Relaxed surfaces of BaOK19F3C8N16 (C2)

Miller indices refer to the conventional cell with roughly a = 11.4 Å, b = 11.2 Å, c = 13.6 Å, beta = 93.8°. A slab's termination, or an adsorbate's site, needn't be the most stable one. Unless it was free, the lattice is the bulk crystal's, which may come from another functional.

A (010) slab (2 Ba, 16 C, 6 F, 38 K, 32 N and 2 O atoms), relaxed in r2SCAN+rVV10 with the first 48 atoms held:
96
Lattice="11.3766 0 0 0.83 13.5252 0 0 0 24.427" pbc="T T F"
O 5.688 0 10.637
F 0 0 10.886
K 2.911 -0.001 10.887
K 8.466 0.001 10.887
K 5.643 2.547 10.93
K 11.339 2.507 10.86
N 2.849 2.915 10.898
N 8.587 2.93 10.898
C 2.336 4.037 10.899
C 8.048 4.039 10.892
N 1.818 5.163 10.898
N 7.506 5.154 10.887
K 4.715 5.614 10.895
K 10.411 5.606 10.89
K 1.796 7.919 10.89
K 7.492 7.912 10.895
N 4.701 8.371 10.887
N 10.389 8.363 10.898
C 4.159 9.486 10.892
C 9.87 9.488 10.899
N 3.619 10.595 10.898
N 9.357 10.61 10.898
K 0.868 11.018 10.86
K 6.564 10.978 10.93
K 5.688 0 13.497
F 2.731 0.004 13.663
K 8.461 2.542 13.695
K 2.83 2.557 13.697
N 11.394 2.847 13.671
N 5.721 2.912 13.706
C 5.197 4.029 13.698
C 10.89 3.976 13.682
N 4.66 5.145 13.689
N 10.372 5.097 13.694
K 1.872 5.648 13.692
K 7.562 5.627 13.69
K 4.644 7.898 13.69
K 10.335 7.877 13.692
N 1.835 8.429 13.694
N 7.547 8.381 13.689
C 1.317 9.55 13.682
C 7.009 9.496 13.698
N 6.486 10.613 13.706
N 0.813 10.678 13.671
K 3.746 10.984 13.695
K 9.377 10.968 13.697
F 9.476 13.521 13.663
Ba 0 0 13.871
N 5.756 2.857 8.033
N 11.455 2.897 8.047
C 5.211 3.968 8.048
C 6.996 9.557 8.048
N 0.752 10.628 8.047
N 6.45 10.668 8.033
K 2.805 2.523 8.149
K 8.547 2.53 8.148
C 10.897 4 8.052
N 4.647 5.068 8.086
N 10.319 5.096 8.081
K 1.849 5.685 8.094
K 7.541 5.695 8.097
K 4.666 7.83 8.097
K 10.357 7.841 8.094
N 1.887 8.429 8.081
N 7.56 8.457 8.086
C 1.309 9.525 8.052
K 3.66 10.995 8.148
K 9.402 11.002 8.149
K 0 0 8.213
Ba 5.688 0 8.333
F 8.446 0.002 8.264
F 3.761 13.523 8.264
F 5.688 0 16.104
O 0 0 16.15
K 8.617 0.002 16.44
N 1.768 5.127 16.448
N 10.439 8.398 16.448
K 3.59 13.523 16.44
K 5.691 2.452 16.461
N 8.602 2.934 16.495
N 2.964 2.961 16.489
C 2.365 4.04 16.477
C 8.035 4.03 16.485
N 7.462 5.13 16.454
K 10.384 5.648 16.51
K 4.7 5.655 16.524
K 1.822 7.878 16.51
K 7.507 7.87 16.524
N 4.745 8.395 16.454
C 4.172 9.495 16.485
C 9.842 9.485 16.477
N 3.604 10.591 16.495
N 9.243 10.564 16.489
K 6.516 11.073 16.461
K 11.374 2.467 16.66
K 0.833 11.058 16.66

A (010) slab (2 Ba, 16 C, 6 F, 38 K, 32 N and 2 O atoms), relaxed in r2SCAN+rVV10 with the first 24 atoms held:
96
Lattice="11.3766 0 0 0.83 13.5252 0 0 0 26.8283" pbc="T T F"
K 0 0 13.331
F 8.419 0.004 13.497
K 2.773 2.542 13.529
K 8.518 2.557 13.531
N 5.706 2.847 13.505
N 11.409 2.912 13.54
C 5.202 3.976 13.516
C 10.886 4.029 13.532
N 4.684 5.097 13.528
N 10.348 5.145 13.522
K 1.874 5.627 13.524
K 7.56 5.648 13.526
K 4.647 7.877 13.526
K 10.333 7.898 13.524
N 1.858 8.381 13.522
N 7.523 8.429 13.528
C 1.321 9.496 13.532
C 7.005 9.55 13.516
N 0.798 10.613 13.54
N 6.501 10.678 13.505
K 3.688 10.968 13.531
K 9.434 10.984 13.529
F 3.787 13.521 13.497
Ba 5.688 0 13.705
K 8.424 2.42 7.927
K 3.029 2.47 7.911
N 11.489 2.82 7.884
N 5.897 3.299 7.931
C 10.92 3.918 7.908
C 5.158 4.282 7.89
N 4.416 5.273 7.879
K 7.622 5.596 7.862
K 1.783 5.705 7.883
K 10.423 7.82 7.883
K 4.584 7.929 7.862
N 7.791 8.253 7.879
C 7.048 9.243 7.89
C 1.286 9.607 7.908
N 6.309 10.226 7.931
N 0.718 10.705 7.884
K 3.783 11.106 7.927
K 9.178 11.055 7.911
N 10.355 5.017 7.956
N 1.852 8.508 7.956
Ba 0 0 8.232
F 2.581 0.027 8.226
F 9.626 13.499 8.226
K 5.684 2.431 10.53
K 6.522 11.094 10.53
O 0 0 10.619
K 4.739 5.571 10.643
K 7.468 7.955 10.643
K 11.337 2.575 10.718
C 2.37 4.048 10.749
K 10.384 5.625 10.688
K 1.822 7.9 10.688
C 9.836 9.477 10.749
K 0.869 10.951 10.718
K 2.759 0.01 10.778
N 8.517 2.926 10.768
N 2.945 2.956 10.754
C 8.018 4.056 10.773
N 1.797 5.146 10.753
N 7.524 5.192 10.781
N 4.682 8.334 10.781
N 10.41 8.379 10.753
C 4.188 9.469 10.773
N 3.689 10.599 10.768
N 9.262 10.569 10.754
K 9.448 13.515 10.778
F 5.688 0 11.169
F 0 0 16.031
K 8.621 0.007 16.132
K 3.585 13.518 16.132
K 5.66 2.613 16.219
K 6.546 10.912 16.219
O 5.688 0 16.251
K 11.377 2.485 16.257
K 4.678 5.709 16.313
K 10.399 5.662 16.304
K 7.528 7.816 16.313
K 1.808 7.863 16.304
K 0.83 11.04 16.257
C 2.365 3.998 16.423
C 8.06 3.994 16.425
N 1.805 5.101 16.364
N 7.468 5.083 16.367
N 4.738 8.443 16.367
N 10.402 8.424 16.364
C 4.147 9.531 16.425
C 9.841 9.528 16.423
N 2.913 2.889 16.455
N 8.631 2.899 16.456
N 3.575 10.626 16.456
N 9.293 10.636 16.455
K 5.688 0 18.599

A (001) slab (1 Ba, 8 C, 3 F, 19 K, 16 N and 1 O atoms), relaxed in r2SCAN+rVV10 with the first 12 atoms held:
48
Lattice="7.9803 0 0 -0.1288 7.9793 0 0 0 26.822" pbc="T T F"
K 2.731 1.29 13.27
K 6.724 1.283 13.312
K 2.667 5.281 13.305
K 6.657 5.277 13.291
N 0.682 3.309 13.822
N 4.651 3.318 13.765
N 0.604 7.315 13.756
N 4.587 7.311 13.774
C 1.043 2.937 14.943
C 5.04 2.942 14.879
C 4.977 6.941 14.889
C 0.974 6.953 14.881
K 3.985 0.071 7.892
K 7.975 0.071 7.893
K 3.921 4.06 7.896
K 7.911 4.06 7.9
N 1.888 2.133 8.334
N 5.881 2.129 8.349
N 1.828 6.121 8.348
N 5.815 6.123 8.351
C 2.303 1.722 9.422
C 6.299 1.719 9.436
C 2.241 5.705 9.435
C 6.233 5.706 9.436
N 2.719 1.309 10.512
N 6.716 1.309 10.527
N 2.655 5.289 10.526
N 6.652 5.289 10.524
K 0.645 3.347 11.032
K 4.633 3.351 11.012
K 0.576 7.341 11.007
K 4.567 7.342 11.011
N 5.43 2.565 15.987
N 1.339 6.591 16.002
N 5.353 6.58 16.007
N 1.393 2.579 16.074
K 3.344 4.651 16.336
K 3.411 0.626 16.353
K 7.367 0.61 16.449
K 7.301 4.647 16.373
K 5.359 2.63 18.842
K 1.351 6.566 18.846
F 3.309 0.686 18.886
F 7.515 0.704 18.948
Ba 1.551 2.758 18.915
O 3.194 4.427 18.872
F 7.441 4.471 18.894
K 5.075 6.371 18.883

A (20-1) slab (2 Ba, 16 C, 6 F, 38 K, 32 N and 2 O atoms), relaxed in r2SCAN+rVV10 with the first 36 atoms held:
96
Lattice="11.1944 0 0 5.5972 14.3713 0 0 0 25.8359" pbc="T T F"
N 8.434 9.235 11.46
N 14.026 9.182 11.453
K 5.601 11.999 11.494
K 11.267 11.959 11.501
C 14.035 10.413 11.582
C 8.422 10.465 11.568
K 5.63 8.769 11.668
K 11.232 8.759 11.664
N 14.044 11.642 11.697
N 8.411 11.698 11.661
N 11.235 3.7 12.317
N 5.638 3.703 12.369
C 11.229 4.927 12.45
K 2.833 6.585 12.37
K 8.432 6.606 12.365
K 8.437 3.373 12.508
C 5.639 4.932 12.472
K 2.838 3.378 12.567
N 5.638 6.167 12.579
N 11.224 6.159 12.583
F 2.806 0.92 13.253
K 5.628 0.938 13.296
K 11.225 0.985 13.421
F 8.404 1.003 13.464
N 5.638 10.127 14.138
N 11.224 10.135 14.135
C 5.639 11.362 14.245
K 8.437 12.921 14.21
K 14.033 12.917 14.151
K 14.028 9.709 14.348
C 11.229 11.368 14.268
N 5.638 12.591 14.349
K 8.432 9.688 14.353
N 11.235 12.594 14.401
K 5.63 7.526 15.049
K 11.232 7.535 15.054
K 5.482 13.28 8.251
K 11.454 13.308 8.278
F 14.067 13.343 8.359
F 8.098 13.403 8.364
K 8.413 11.008 8.808
N 5.631 8.186 8.863
N 11.243 8.187 8.867
C 5.625 9.423 8.884
C 11.226 9.424 8.857
N 11.212 10.66 8.907
K 14.019 10.949 8.871
K 8.437 7.73 8.971
K 14.032 7.685 8.974
N 5.618 10.657 8.966
K 5.642 5.667 9.721
K 11.225 5.662 9.71
N 2.805 2.704 9.797
N 8.471 2.764 9.753
C 2.822 3.938 9.802
C 8.451 3.995 9.78
K 5.699 2.41 9.9
K 11.192 2.377 9.914
N 2.84 5.174 9.877
N 8.43 5.234 9.881
O 5.402 0.011 10.616
Ba 3 0.056 10.644
F 0.011 0.018 10.68
K 8.283 0.067 10.678
N 2.735 4.64 15.125
N 8.31 4.606 15.19
C 8.374 5.844 15.205
C 2.79 5.874 15.185
K 5.49 4.292 15.318
K 11.149 4.334 15.322
N 2.838 7.107 15.271
N 8.435 7.074 15.261
F 5.681 1.838 15.735
K 2.478 1.822 15.802
O 10.893 1.825 15.814
Ba 8.565 1.859 15.941
N 8.577 11.212 16.839
N 14.209 11.222 16.842
K 11.099 14.019 16.815
C 8.47 12.445 16.944
C 14.054 12.445 16.939
K 5.601 13.942 16.878
K 5.808 10.7 16.992
K 11.406 10.773 17.007
N 8.365 13.673 16.968
N 13.901 13.672 16.964
N 5.322 5.801 17.718
N 10.953 5.875 17.734
K 8.673 8.708 17.748
K 14.252 8.65 17.727
C 5.619 6.995 17.83
C 11.225 7.075 17.839
K 2.55 5.294 17.888
K 8.172 5.463 17.928
N 5.923 8.197 17.869
N 11.49 8.286 17.867
